Relaxed structures: Pm-3m PrMg(110) on P4/mmm MnIr(112)

1 cell of PrMg(110) on 1 of MnIr(112), with [001] along [1-10]; the film is strained by −1.3% and −4.6% in the plane and +1.2% along its normal. The learned potential PET-MAD placed the film on the substrate, for up to three pairs of terminations. DFT then relaxed up to 6 Å on each side of the interface, with the rest of the substrate held and the rest of the film rigid, and the same atoms of each slab alone.

The interface (9 Ir, 5 Mg, 9 Mn and 5 Pr atoms), relaxed in r2SCAN+rVV10:
28
Lattice="3.8584 0 0 0 5.2759 0 0 0 38.4" pbc="T T F"
Ir 0 1.902 7.021
Mn 0 4.54 7.021
Mn 1.929 0.675 8.337
Ir 1.929 3.313 8.337
Mn 0 2.086 9.653
Ir 0 4.724 9.653
Ir 1.929 0.859 10.968
Mn 1.929 3.497 10.968
Ir 0 2.27 12.284
Mn 0 4.908 12.284
Mn 1.929 1.05 13.616
Ir 1.929 3.69 13.603
Mn 0 2.455 14.912
Ir 0 5.105 14.903
Ir 1.929 1.24 16.297
Mn 1.929 3.865 16.273
Mn 0 5.25 17.469
Ir 0 2.646 17.623
Pr 1.929 1.476 19.48
Mg 0 4.036 20.045
Mg 0.001 1.527 22.51
Pr 1.93 4.138 22.843
Pr 1.931 1.563 25.515
Mg 0.001 4.201 25.515
Pr 1.929 4.205 28.266
Mg 0.001 1.564 28.498
Mg 0.001 4.191 30.944
Pr 1.931 1.554 31.261

The strained slab of Pm-3m PrMg(110) alone (5 Mg and 5 Pr atoms), relaxed in r2SCAN+rVV10:
10
Lattice="3.8584 0 0 0 5.2759 0 0 0 25.6" pbc="T T F"
Pr 1.924 1.532 7.071
Mg 3.853 4.17 7.375
Mg 3.852 1.541 9.839
Pr 1.922 4.178 10.106
Pr 1.923 1.54 12.801
Mg 3.852 4.178 12.801
Pr 1.922 4.181 15.553
Mg 3.851 1.54 15.784
Mg 3.851 4.168 18.231
Pr 1.923 1.531 18.548
